Relaxed surfaces of NaInSn3S6Se2 (P-3m1)

Miller indices refer to the conventional cell with roughly a = 7.4 Å, c = 6.8 Å. A slab's termination, or an adsorbate's site, needn't be the most stable one. Unless it was free, the lattice is the bulk crystal's, which may come from another functional.

A (02-21) slab (8 In, 8 Na, 48 S, 16 Se and 24 Sn atoms), relaxed in r2SCAN+rVV10:
104
Lattice="14.8961 0 0 3.724 14.7234 0 0 0 26.4166" pbc="T T F"
S 3.723 8.628 7.788
Se 7.405 9.022 7.979
Se 14.935 8.991 7.956
S 1.86 1.405 8.212
S 13.039 1.391 8.205
S 9.273 1.545 8.247
S 11.172 9.078 8.199
S 5.635 1.564 8.261
Sn 16.726 7.34 8.813
Sn 5.62 7.356 8.818
Se 3.727 5.352 8.935
Sn 9.336 7.618 8.939
Sn 13.002 7.606 8.933
S 7.509 5.642 9.016
Se 11.17 5.602 8.983
S 14.837 5.62 9.014
In 3.727 14.59 9.03
In 11.174 14.662 8.988
Sn 3.791 0.234 9.121
Sn 11.112 0.213 9.117
Na 3.73 10.828 9.341
S 9.171 12.97 9.309
S 13.17 12.956 9.308
S 5.65 12.869 9.394
S 16.697 12.861 9.391
Na 14.873 2.923 9.924
Na 7.477 2.956 9.988
S 5.496 7.737 11.27
S 16.841 7.729 11.264
S 9.338 7.795 11.414
S 13.013 7.787 11.407
S 7.453 0.35 11.581
S 14.892 0.367 11.605
Sn 3.722 5.839 11.554
In 7.46 5.915 11.636
In 14.884 5.894 11.629
Se 3.724 0.574 11.723
Se 11.173 0.563 11.718
Sn 11.174 5.938 11.673
Sn 9.31 13.334 11.844
Sn 13.035 13.322 11.839
Sn 5.588 13.349 11.875
Sn 16.757 13.339 11.872
S 1.889 4.12 11.958
S 5.563 4.131 11.963
S 9.364 4.166 11.985
S 12.976 4.154 11.977
Se 11.167 11.4 12.103
Se 3.729 11.414 12.245
S 7.436 11.586 12.205
S 14.91 11.572 12.198
Na 7.344 8.93 13.209
Na 15 8.916 13.208
S 7.434 6.275 14.219
S 14.909 6.26 14.212
Se 3.719 6.432 14.172
Se 11.177 6.446 14.314
S 9.368 13.693 14.439
S 12.98 13.681 14.432
Sn 1.86 4.497 14.542
Sn 5.588 4.508 14.544
S 5.559 13.726 14.459
S 16.782 13.716 14.453
Sn 9.309 4.525 14.577
Sn 13.034 4.512 14.572
Se 14.896 2.549 14.694
Se 7.447 2.56 14.699
Sn 11.17 11.908 14.744
S 3.728 2.756 14.811
S 11.167 2.773 14.836
In 14.884 11.932 14.78
In 7.461 11.952 14.788
Sn 3.726 12.008 14.862
S 9.331 10.06 15.009
S 13.006 10.051 15.002
S 16.848 10.109 15.147
S 5.503 10.118 15.153
Na 11.143 0.167 16.428
Na 3.747 0.2 16.493
S 1.798 4.977 17.023
S 5.647 4.985 17.025
S 9.174 4.89 17.109
S 13.174 4.876 17.108
Na 3.718 7.018 17.075
Sn 7.509 2.91 17.3
Sn 14.829 2.889 17.295
In 11.17 3.185 17.429
In 3.721 3.256 17.386
S 7.507 12.226 17.402
Se 11.175 12.245 17.434
S 14.835 12.204 17.401
Sn 9.342 10.241 17.484
Sn 13.009 10.228 17.478
Se 3.721 12.494 17.481
Sn 5.618 10.507 17.604
Sn 16.724 10.49 17.599
S 9.347 1.578 18.17
S 12.985 1.559 18.155
S 1.864 1.718 18.204
S 5.582 1.732 18.212
S 11.173 8.768 18.218
Se 14.939 8.824 18.437
Se 7.409 8.855 18.46
S 3.725 9.218 18.629

A (0001) slab (4 In, 4 Na, 24 S, 8 Se and 12 Sn atoms), relaxed in r2SCAN+rVV10:
52
Lattice="7.4481 0 0 0 12.9004 0 0 0 28.0553" pbc="T T F"
Na 0 -0.001 7.559
Se 3.724 2.14 9.146
Se 0 8.607 9.102
S 1.792 5.313 9.24
S 5.656 5.313 9.24
S 3.724 8.697 9.235
S 0 2.177 9.295
S 1.901 11.82 9.286
S 5.547 11.82 9.286
In 3.724 6.449 10.544
Sn 1.858 3.254 10.75
Sn 5.59 3.254 10.75
Sn 0 6.417 10.699
Sn 1.874 9.656 10.717
Sn 5.574 9.656 10.717
In 0 0.001 10.787
Sn 3.724 0.013 10.769
S 1.833 7.526 12.122
S 5.615 7.526 12.122
S 1.906 1.115 12.206
S 5.542 1.115 12.206
S 3.724 4.282 12.156
S 0 10.683 12.174
Se 3.724 10.757 12.346
Se 0 4.294 12.374
Na 3.724 6.482 13.967
Na 0 12.868 14.089
Se 3.724 2.157 15.682
Se 0 8.593 15.709
S 1.818 5.335 15.849
S 5.63 5.335 15.849
S 0 2.168 15.899
S 3.724 8.667 15.882
S 1.891 11.824 15.933
S 5.557 11.824 15.933
Sn 1.866 3.196 17.305
Sn 5.582 3.196 17.305
Sn 0 6.437 17.286
In 3.724 6.449 17.268
Sn 1.85 9.695 17.338
Sn 5.598 9.695 17.338
Sn 3.724 0.033 17.356
In 0 0.001 17.512
S 1.932 1.137 18.815
S 5.516 1.137 18.815
S 3.724 4.273 18.76
S 1.823 7.53 18.769
S 5.625 7.53 18.769
S 0 10.654 18.821
Se 0 4.31 18.909
Se 3.724 10.743 18.953
Na 3.724 6.451 20.496

A (01-12) slab (4 In, 4 Na, 24 S, 8 Se and 12 Sn atoms), relaxed in r2SCAN+rVV10 with the first 19 atoms held:
52
Lattice="7.4481 0 0 0 14.4988 0 0 0 26.8621" pbc="T T F"
Se 0 9.936 11.673
S 3.724 10.054 11.791
S 1.906 1.643 11.938
S 5.542 1.643 11.938
Sn 1.862 11.629 12.618
Sn 5.586 11.629 12.618
S 1.818 7.116 13.298
S 5.63 7.116 13.298
S 0 13.204 13.445
Se 3.724 13.323 13.564
Na 0 1.51 14.09
Sn 0 8.76 14.09
In 3.724 8.76 14.09
Se 3.724 4.197 14.617
S 0 4.315 14.735
S 1.818 10.403 14.882
S 5.63 10.403 14.882
Sn 1.862 5.89 15.562
Sn 5.586 5.89 15.562
S 1.755 4.164 7.473
S 5.694 4.164 7.473
In 3.724 5.702 8.27
Na 0 12.975 8.291
Sn 0 5.854 8.54
Se 3.724 1.204 8.743
S 1.881 7.42 8.666
S 5.567 7.42 8.666
S 0 1.284 8.868
Sn 1.856 2.918 9.674
Sn 5.592 2.918 9.674
S 1.907 12.861 10.349
S 5.542 12.861 10.349
S 3.724 4.434 10.568
Se 0 4.522 10.804
Na 3.724 7.34 10.976
In 0 0.023 11.165
Sn 3.724 0.031 11.151
S 1.911 1.423 16.135
S 5.537 1.423 16.135
S 3.724 7.497 16.388
Se 0 7.591 16.504
Sn 3.724 3.073 17.047
Na 3.724 10.451 17.049
In 0 3.099 17.137
S 1.912 4.678 17.837
S 5.536 4.678 17.837
Se 0 12.799 17.84
Sn 1.828 0.096 18.209
Sn 5.62 0.096 18.209
S 3.724 12.96 18.173
S 0 1.56 19.287
Se 3.724 1.713 19.361

A (10-10) slab (2 In, 2 Na, 12 S, 4 Se and 6 Sn atoms), relaxed in r2SCAN+rVV10 with the first 9 atoms held:
26
Lattice="6.6177 0 0 0 7.4481 0 0 0 26.671" pbc="T T F"
In 0 0 11.71
Na 3.309 0 11.71
Sn 0 3.724 11.71
S 5.163 1.906 12.811
S 5.163 5.542 12.811
S 1.455 0 13.911
Se 1.614 3.724 13.86
Sn 0 1.862 14.935
Sn 0 5.586 14.935
Se 1.113 0 7.056
S 1.062 3.724 7.197
Sn 0.168 1.87 8.545
Sn 0.168 5.578 8.545
S 5.195 0 9.512
Se 5.031 3.724 9.546
S 1.519 1.913 10.649
S 1.519 5.535 10.649
Se 4.87 0 15.847
S 5.084 3.724 15.85
S 1.301 1.773 17.155
S 1.301 5.675 17.155
Sn 6.131 0 18.12
Na 3.24 3.724 18.079
In 6.369 3.724 18.076
S 5.24 1.885 19.386
S 5.24 5.564 19.386

A (01-11) slab (3 In, 3 Na, 18 S, 6 Se and 9 Sn atoms), relaxed in r2SCAN+rVV10 with the first 13 atoms held:
39
Lattice="7.4481 0 0 3.724 9.2411 0 0 0 26.952" pbc="T T F"
Se 3.724 5.084 12.029
S 7.448 5.234 12.104
Na 7.448 2.369 12.386
Sn 5.586 6.99 12.386
Sn 9.31 6.99 12.386
S 3.724 8.747 12.668
Se 7.448 8.896 12.743
S 1.906 2.929 14.468
S 5.542 2.929 14.468
Sn 3.724 4.739 14.696
In 7.448 4.739 14.696
S 5.542 6.549 14.923
S 9.354 6.549 14.923
S 3.724 3.633 7.133
Se 3.724 0.182 7.416
S 7.448 0.352 7.414
Se 7.448 3.913 7.389
Sn 1.827 2.12 7.781
Sn 5.621 2.12 7.781
Na 3.724 5.475 9.084
S 5.632 7.406 9.843
S 9.264 7.406 9.843
In 3.724 9.143 10.044
Sn 7.448 9.217 10.101
S 1.903 1.815 10.246
S 5.545 1.815 10.246
Se 7.448 0.583 16.473
S 3.724 0.728 16.666
Sn 1.866 2.455 17.05
Sn 5.583 2.455 17.05
S 7.448 4.231 17.244
Se 3.724 4.397 17.344
Na 7.448 7.03 17.35
Sn 7.448 0.051 19.056
In 3.724 0.279 19.28
S 5.603 7.775 19.431
S 9.293 7.775 19.431
S 1.756 1.999 19.519
S 5.692 1.999 19.519

A (02-21) slab (4 In, 4 Na, 24 S, 8 Se and 12 Sn atoms), relaxed in r2SCAN+rVV10 with the first 23 atoms held:
52
Lattice="7.4481 0 0 3.724 14.7234 0 0 0 25.319" pbc="T T F"
S 5.542 7.739 11.407
S 9.354 7.739 11.407
S 7.448 0.344 11.476
Se 3.724 0.509 11.5
Sn 3.724 5.949 11.759
In 7.448 5.949 11.759
Sn 5.586 13.311 11.759
Sn 9.31 13.311 11.759
Se 3.724 11.388 12.018
S 7.448 11.554 12.042
S 1.906 4.159 12.111
S 5.542 4.159 12.111
Na 7.448 8.923 13.208
S 5.542 13.688 14.306
S 9.354 13.688 14.306
S 7.448 6.292 14.375
Se 3.724 6.458 14.399
Sn 1.862 4.536 14.658
Sn 5.586 4.536 14.658
Sn 3.724 11.898 14.658
In 7.448 11.898 14.658
Se 7.448 2.614 14.917
S 3.724 2.779 14.941
S 3.724 8.598 7.867
S 1.839 1.522 8.12
S 5.609 1.522 8.12
Se 7.448 8.916 8.054
Sn 3.724 0.218 8.933
Sn 5.602 7.339 8.944
Sn 9.294 7.339 8.944
In 3.724 14.692 8.898
Se 3.724 5.373 9.123
S 7.448 5.541 9.095
Na 3.724 10.975 9.063
S 5.668 12.935 9.193
S 9.228 12.935 9.193
Na 7.448 2.911 10.144
S 5.521 10.051 14.862
S 9.375 10.051 14.862
Na 3.724 0.2 16.683
S 1.776 5.018 17.165
S 5.672 5.018 17.165
S 7.448 12.071 17.257
Se 3.724 12.244 17.3
Sn 5.575 10.201 17.352
Sn 9.321 10.201 17.352
Sn 7.448 3.081 17.486
In 3.724 3.313 17.543
Se 7.448 8.626 18.127
S 3.724 8.793 18.14
S 1.879 1.75 18.33
S 5.569 1.75 18.33

A (03-31) slab (6 In, 6 Na, 36 S, 12 Se and 18 Sn atoms), relaxed in r2SCAN+rVV10 with the first 33 atoms held:
78
Lattice="7.4481 0 0 3.724 20.8745 0 0 0 27.6133" pbc="T T F"
Na 7.448 9.441 11.5
Sn 5.586 19.878 11.5
Sn 9.31 19.878 11.5
S 5.542 14.311 11.925
S 9.354 14.311 11.925
Se 3.724 18.01 12.023
S 7.448 18.178 12.024
Sn 3.724 12.588 12.522
In 7.448 12.588 12.522
S 7.448 6.997 13.02
Se 3.724 7.165 13.021
S 5.542 10.864 13.119
S 9.354 10.864 13.119
Sn 1.862 5.297 13.545
Sn 5.586 5.297 13.545
Na 7.448 15.735 13.545
S 5.542 20.605 13.97
S 9.354 20.605 13.97
Se 7.448 3.43 14.068
S 3.724 3.597 14.069
Sn 3.724 18.881 14.567
In 7.448 18.881 14.567
S 7.448 13.291 15.065
Se 3.724 13.459 15.066
S 5.542 17.158 15.164
S 9.354 17.158 15.164
Na 3.724 1.154 15.589
Sn 5.586 11.591 15.589
Sn 9.31 11.591 15.589
S 1.818 6.024 16.015
S 5.63 6.024 16.015
Se 7.448 9.723 16.113
S 3.724 9.891 16.114
S 1.831 1.562 7.617
S 5.617 1.562 7.617
S 3.724 14.711 8.324
Se 7.448 15.017 8.435
In 7.448 0.083 8.54
Sn 3.724 0.41 8.607
S 5.681 19.252 9.016
S 9.215 19.252 9.016
Na 3.724 17.257 9.109
Na 7.448 3.115 9.498
Sn 5.602 13.582 9.541
Sn 9.294 13.582 9.541
S 1.856 7.796 9.578
S 5.593 7.796 9.578
S 7.448 11.823 9.944
Se 3.724 11.663 9.983
In 7.448 6.383 10.532
Sn 3.724 6.523 10.511
S 1.93 4.611 11.01
S 5.518 4.611 11.01
S 7.448 0.712 11.057
Se 3.724 0.948 11.143
Sn 7.448 4.334 16.612
In 3.724 4.352 16.623
S 1.813 2.54 17.126
S 5.635 2.54 17.126
S 7.448 19.609 17.109
Se 3.724 19.786 17.101
Sn 5.578 17.821 17.585
Sn 9.318 17.821 17.585
S 5.672 12.427 17.997
S 9.225 12.427 17.997
Na 3.724 7.607 18.15
Sn 7.448 10.552 18.592
In 3.724 10.79 18.616
Se 7.448 16.413 18.643
S 3.724 16.573 18.605
S 3.724 4.936 19.164
Se 7.448 5.108 19.175
Sn 1.851 3.114 19.547
Sn 5.597 3.114 19.547
S 1.879 9.356 19.613
S 5.569 9.356 19.613
S 7.448 1.837 20.544
Se 3.724 1.74 20.652

A (12-32) slab (6 In, 6 Na, 36 S, 12 Se and 18 Sn atoms), relaxed in r2SCAN+rVV10 with the first 31 atoms held:
78
Lattice="9.9633 0 0 1.1723 16.2577 0 0 0 26.1898" pbc="T T F"
S 6.534 0.602 10.831
S 3.176 2.029 10.882
S 8.81 10.193 10.929
Sn 9.744 7.828 11.335
Sn 5.348 15.957 11.335
S 0.714 5.462 11.742
S 6.348 13.627 11.789
S 2.99 15.053 11.84
Se 7.279 6.956 11.966
Na 3.37 4.516 12.317
Sn 8.352 4.516 12.317
In 3.956 12.645 12.317
Se 9.424 2.075 12.668
S 4.923 10.236 12.793
S 1.565 11.663 12.845
S 6.027 3.57 12.892
Sn 6.96 1.204 13.298
Sn 2.564 9.333 13.298
S 9.065 15.096 13.705
S 3.564 7.003 13.751
S 10.169 8.43 13.803
Se 4.496 0.333 13.929
In 1.172 6.021 14.28
Na 1.759 14.15 14.28
Sn 6.74 14.15 14.28
Se 7.812 11.71 14.63
S 2.139 3.613 14.756
S 8.744 5.039 14.808
S 4.415 13.204 14.854
Sn 9.744 2.71 15.261
Sn 5.348 10.838 15.261
Sn 4.336 4.605 7.174
Sn 9.539 12.733 7.219
Se 1.906 3.562 7.403
S 7.359 11.661 7.674
S 5.264 2.245 7.808
S 0.809 10.523 7.84
S 0.634 0.238 8.284
S 6.144 8.372 8.336
In 8.43 9.528 8.404
Na 8.082 1.413 8.514
Sn 2.84 1.487 8.467
Se 5.028 15.287 8.739
S 9.368 7.145 8.893
Sn 6.955 6.422 9.469
Sn 2.508 14.486 9.498
S 4.646 5.33 9.717
S 3.451 12.137 9.712
S 7.965 4.022 9.774
Se 10.049 13.581 9.887
Na 6.038 10.916 10.067
In 5.626 3.009 10.304
Sn 1.132 11.136 10.296
Se 2.251 8.715 10.715
S 7.403 1.808 15.731
S 0.802 0.435 15.945
S 6.317 8.525 15.853
Se 2.896 9.978 15.866
Na 9.103 8.042 16.287
Sn 3.993 7.493 16.351
In 9.407 15.637 16.473
S 7.028 14.671 16.748
Na 5.003 1.053 16.823
Se 4.975 5.107 16.844
S 1.541 6.6 16.813
S 10.418 13.402 16.977
Sn 2.588 4.321 17.101
Sn 8.274 12.283 17.096
S 5.84 11.651 17.753
Se 9.992 3.532 17.857
S 9.116 10.194 18.127
Sn 1.181 1.277 18.241
In 6.79 9.42 18.272
S 3.349 2.315 18.483
S 8.095 0.37 18.838
S 3.88 8.253 18.762
S 5.687 7.757 19.603
Se 1.167 16.001 19.819

A (11-22) slab (10 In, 10 Na, 60 S, 20 Se and 30 Sn atoms), relaxed in r2SCAN+rVV10 with the first 38 atoms held:
130
Lattice="12.9004 0 0 0 19.9266 0 0 0 27.1876" pbc="T T F"
S 8.651 1.818 12.208
S 8.651 11.781 12.208
Se 2.15 1.712 12.327
Se 2.15 11.675 12.327
Sn 3.225 4.176 12.357
Sn 9.675 4.176 12.357
Se 4.3 6.64 12.387
Sn 3.225 14.139 12.357
Sn 9.675 14.139 12.357
Se 4.3 16.603 12.387
S 10.699 6.534 12.506
S 10.699 16.497 12.506
S 11.8 3.176 13.415
S 11.8 13.14 13.415
S 5.35 3.243 13.474
S 5.35 13.206 13.474
Na 6.45 0.586 13.594
In 0 5.568 13.594
Sn 6.45 5.568 13.594
Na 6.45 10.549 13.594
In 0 15.531 13.594
Sn 6.45 15.531 13.594
S 7.551 7.893 13.714
S 7.551 17.856 13.714
S 1.101 7.959 13.772
S 1.101 17.923 13.772
S 2.201 4.601 14.681
S 2.201 14.565 14.681
Se 8.6 4.496 14.801
Sn 3.225 6.96 14.831
Sn 9.675 6.96 14.831
Se 8.6 14.459 14.801
Sn 3.225 16.923 14.831
Sn 9.675 16.923 14.831
Se 10.75 9.424 14.86
Se 10.75 19.387 14.86
S 4.249 9.318 14.98
S 4.249 19.281 14.98
Sn 3.294 18.797 7.074
Sn 9.911 18.504 7.273
Se 4.171 11.341 7.406
S 10.703 1.055 7.546
Se 4.367 1.331 7.459
S 9.452 9.047 7.533
S 10.869 10.579 7.475
S 6.526 8.011 7.584
S 5.667 17.981 7.661
S 12.129 17.743 8.156
Sn 6.091 10.096 8.446
In 12.822 0.114 8.701
S 7.562 2.295 8.737
S 7.648 12.032 8.699
Sn 6.395 0.072 8.811
S 1.068 2.42 8.81
In 0.058 10.214 8.778
S 1.057 12.512 8.816
S 2.026 8.97 9.427
Na 5.531 6.409 9.486
S 2.272 19.024 9.5
Na 5.51 16.178 9.629
Se 9.378 8.616 9.691
Sn 3.172 1.434 9.838
Sn 3.121 11.272 9.783
Se 8.59 18.834 9.762
Sn 9.676 1.348 9.85
Se 10.725 3.853 9.931
Se 10.702 13.766 9.908
Sn 9.706 11.25 9.986
S 4.264 3.807 10.063
S 4.243 13.714 10.074
S 5.298 10.273 10.84
Na 12.851 17.676 10.893
S 5.292 0.415 10.988
S 11.795 0.464 11.048
In 6.431 12.723 11.022
In 6.472 2.841 11.076
Sn 12.889 2.788 11.127
Na 0.104 7.854 11.145
S 11.883 10.497 11.094
Sn 0.028 12.816 11.138
S 1.095 5.12 11.245
S 7.542 5.204 11.307
S 1.104 15.116 11.252
S 7.537 15.1 11.296
S 5.363 5.999 15.892
S 11.797 5.983 15.935
S 5.358 15.895 15.881
S 11.805 15.979 15.942
Sn 12.873 8.283 16.05
Na 12.796 13.245 16.042
S 1.106 0.709 16.14
S 1.018 10.602 16.094
Sn 0.012 18.311 16.061
In 6.429 18.258 16.112
S 7.608 0.757 16.2
In 6.469 8.376 16.165
Na 0.05 3.423 16.295
S 7.603 10.826 16.347
S 8.658 7.385 17.114
S 8.637 17.291 17.124
Sn 3.195 9.849 17.202
Se 2.199 7.333 17.279
Se 2.175 17.246 17.257
Sn 9.728 19.665 17.349
Sn 3.224 19.751 17.338
Se 4.31 2.265 17.426
Sn 9.78 9.826 17.405
Se 3.523 12.483 17.497
Na 7.391 4.92 17.558
S 10.629 2.075 17.688
Na 7.369 14.69 17.701
S 10.875 12.129 17.761
Sn 6.505 1.101 18.377
S 11.844 8.587 18.372
In 12.842 10.885 18.41
S 11.833 18.679 18.378
In 0.079 1.059 18.486
S 5.252 9.066 18.489
S 5.338 18.804 18.45
Sn 6.81 11.003 18.741
S 0.772 3.356 19.032
S 7.234 3.118 19.527
S 2.197 0.117 19.642
S 6.375 13.088 19.604
S 2.031 10.519 19.712
S 3.449 12.052 19.655
Se 8.534 19.768 19.729
Se 8.729 9.758 19.782
Sn 2.989 2.595 19.914
Sn 9.606 2.302 20.113

A (20-21) slab (4 In, 4 Na, 24 S, 8 Se and 12 Sn atoms), relaxed in r2SCAN+rVV10 with the first 17 atoms held:
52
Lattice="7.4481 0 0 -3.724 14.7234 0 0 0 26.8647" pbc="T T F"
Sn 1.862 4.536 11.983
Sn 5.586 4.536 11.983
In 0 11.898 11.983
Sn 3.724 11.898 11.983
Se 3.724 9.504 13.208
S 1.818 2.297 13.255
S 5.63 2.297 13.255
S 0 9.625 13.324
Na 3.724 0.149 13.432
S 3.724 5.395 13.541
S -1.906 12.723 13.61
S 1.906 12.723 13.61
Se 0 5.516 13.656
Sn 0 3.123 14.882
In 3.724 3.123 14.882
Sn -1.862 10.485 14.882
Sn 1.862 10.485 14.882
S 1.845 4.922 7.316
S 5.603 4.922 7.316
Se 0 13.333 7.398
S 3.724 13.934 7.57
Na 0 2.369 7.72
Sn 3.724 5.302 8.831
In 0 5.468 8.946
Sn -1.858 13.467 9.202
Sn 1.858 13.467 9.202
S -1.908 11.184 10.235
S 1.908 11.184 10.235
Se 3.724 3.291 10.436
S 1.939 6.579 10.408
S 5.509 6.579 10.408
S 0 3.466 10.506
Na 0 8.676 10.73
S 0 14.326 10.756
Se 3.724 14.377 10.982
Se 0 0.756 16.102
S 3.724 0.882 16.219
S -1.809 8.336 16.192
S 1.809 8.336 16.192
Na 3.724 6.318 16.271
S 3.724 11.477 16.349
S 1.824 4.041 16.487
S 5.624 4.041 16.487
Se 0 11.57 16.499
Sn 1.855 1.891 17.787
Sn 5.593 1.891 17.787
Sn 0 9.32 17.903
In 3.724 9.477 17.928
S 0 2.068 19.384
Se 3.724 2.093 19.535
S -1.813 9.437 19.484
S 1.813 9.437 19.484

A (12-31) slab (10 In, 10 Na, 60 S, 20 Se and 30 Sn atoms), relaxed in r2SCAN+rVV10 with the first 42 atoms held:
130
Lattice="14.4988 0 0 5.4373 19.1704 0 0 0 26.2039" pbc="T T F"
S 2.403 7.189 11.039
S 5.122 16.774 11.039
Se 8.389 2.293 11.131
Se 11.108 11.879 11.131
S 6.054 5.075 11.931
S 8.773 14.66 11.931
S 11.876 0.267 11.985
S 14.595 9.852 11.985
In 0 0 12.098
Sn 8.609 4.793 12.098
In 2.719 9.585 12.098
Sn 11.327 14.378 12.098
S 5.341 9.318 12.211
S 8.06 18.903 12.211
S 11.163 4.51 12.265
S 13.882 14.096 12.265
Se 8.828 7.292 13.065
Se 11.547 16.877 13.065
Sn 2.87 2.08 13.242
S 14.814 2.396 13.156
Na 4.229 6.872 13.242
Sn 11.478 6.872 13.242
Sn 5.588 11.665 13.242
S 17.533 11.982 13.156
Na 6.948 16.458 13.242
Sn 14.197 16.458 13.242
S 5.424 1.763 13.327
S 8.143 11.348 13.327
Se 14.128 6.453 13.419
Se 16.847 16.038 13.419
S 11.794 9.234 14.219
S 14.512 18.82 14.219
S 3.117 4.427 14.273
S 5.835 14.012 14.273
In 5.739 4.16 14.386
Sn 14.348 8.952 14.386
In 8.458 13.745 14.386
Sn 17.067 18.537 14.386
S 8.362 3.893 14.498
S 11.08 13.478 14.498
S 16.902 8.67 14.553
S 19.621 18.255 14.553
S 8.009 1.77 6.997
S 10.728 11.356 6.997
S 2.357 6.517 7.138
S 5.076 16.102 7.138
S 3.31 1.47 7.278
Sn 14.325 6.439 7.276
S 6.029 11.055 7.278
Sn 17.044 16.025 7.276
In 5.641 1.792 7.656
In 8.36 11.378 7.656
S 10.928 3.618 8.162
S 13.646 13.203 8.162
Se 14.178 8.793 8.564
Se 16.896 18.379 8.564
Sn 8.527 3.506 8.741
S 6.014 4.033 8.742
Sn 11.246 13.091 8.741
S 8.733 13.618 8.742
Sn 3.249 7.861 8.841
Sn 5.967 17.446 8.841
Na 11.268 9.488 8.897
Na 13.986 19.073 8.897
Se 5.727 7.608 8.995
Se 8.446 17.194 8.995
S 0.418 0.689 9.413
S 3.137 10.275 9.413
Sn 3.041 0.558 9.593
Na 12.392 1.807 9.551
Sn 5.76 10.143 9.593
Na 15.11 11.392 9.551
S 14 5.293 9.656
S 16.719 14.879 9.656
S 8.841 5.828 9.762
S 11.56 15.413 9.762
S 5.622 0.464 9.921
In 11.43 5.364 9.896
S 8.341 10.049 9.921
In 14.149 14.949 9.896
Se 3.055 3.065 10.761
Se 5.774 12.65 10.761
Sn 14.303 7.528 10.863
S 11.74 7.78 10.909
Sn 17.021 17.113 10.863
S 14.459 17.365 10.909
Sn 5.693 2.764 10.964
Sn 8.412 12.349 10.964
Se 11.74 1.865 15.317
Se 14.458 11.45 15.317
S 6.016 6.594 15.532
S 8.735 16.179 15.532
Na 7.219 1.421 15.603
Sn 14.447 1.486 15.586
S 11.202 5.899 15.628
Sn 8.661 6.348 15.624
Na 9.938 11.006 15.603
Sn 17.166 11.072 15.586
S 13.921 15.484 15.628
Sn 11.38 15.933 15.624
Se 2.596 1.086 15.898
Se 5.315 10.672 15.898
S 14.772 3.821 16.442
S 17.49 13.406 16.442
Sn 2.705 3.633 16.556
In 11.457 8.345 16.6
Sn 5.423 13.219 16.556
In 14.175 17.93 16.6
S 14.077 7.815 16.741
S 16.796 17.401 16.741
S 9.002 8.534 16.792
S 11.72 18.119 16.792
S 5.341 3.212 16.889
S 8.06 12.797 16.889
Sn 11.588 0.539 17.565
Na 12.961 5.289 17.635
Sn 5.404 5.525 17.649
Sn 14.307 10.124 17.565
Na 15.68 14.874 17.635
Sn 8.122 15.11 17.649
Se 8.619 4.851 17.84
Se 11.337 14.436 17.84
S 13.878 0.748 18.08
Se 2.934 5.676 18.139
S 16.597 10.333 18.08
Se 5.652 15.261 18.139
S 9.322 0.689 18.256
S 12.04 10.275 18.256
S 7.221 5.956 19.143
S 9.94 15.541 19.143

A (11-21) slab (4 In, 4 Na, 24 S, 8 Se and 12 Sn atoms), relaxed in r2SCAN+rVV10 with the first 23 atoms held:
52
Lattice="9.9633 0 0 1.6116 9.8321 0 0 0 29.2288" pbc="T T F"
S 6.787 4.321 12.082
Se 10.503 6.1 12.239
S 2.578 9.209 12.16
S 4.854 1.235 12.317
In 4.395 3.734 13.03
Sn 10.183 8.65 13.03
S 3.937 6.232 13.744
Se 8.252 1.367 13.822
S 7.825 8.091 13.901
S 2.004 3.146 13.978
Sn 5.787 0.684 14.653
Sn 1.612 5.601 14.653
Na 6.593 5.601 14.653
S 11.182 8.055 15.328
S 5.362 3.11 15.405
Se 3.323 0.002 15.484
S 9.25 4.969 15.562
Sn 3.004 2.551 16.276
In 8.791 7.467 16.276
S 6.721 0.134 16.989
S 0.645 1.992 17.146
Se 2.684 5.101 17.067
S 6.4 6.88 17.224
S 9.569 1.014 7.43
S 7.763 5.104 8.136
Sn 8.414 2.8 8.441
Se 5.971 2.241 9.071
S 2.045 7.396 9.054
Na 9.4 6.684 9.597
In 11.383 9.678 9.727
Sn 5.802 4.865 9.874
Se 5.515 7.338 10.311
S 9.473 2.516 10.625
S 3.418 4.317 10.584
S 9.096 9.264 10.735
Sn 3.072 6.823 11.286
Sn 7.138 1.846 11.525
Na 2.135 1.831 11.554
Sn 10.218 4.393 17.833
Sn 5.898 9.306 18.069
Na 10.819 9.459 18.285
Se 7.672 3.743 18.487
S 4.027 1.989 18.589
S 9.843 6.793 18.634
S 3.599 8.862 18.958
In 1.642 1.423 19.494
Sn 7.56 6.327 19.5
S 1.225 3.939 20.181
Se 7.063 8.663 20.345
Sn 8.876 3.273 20.733
S 9.417 0.977 20.922
S 7.817 5.168 21.752
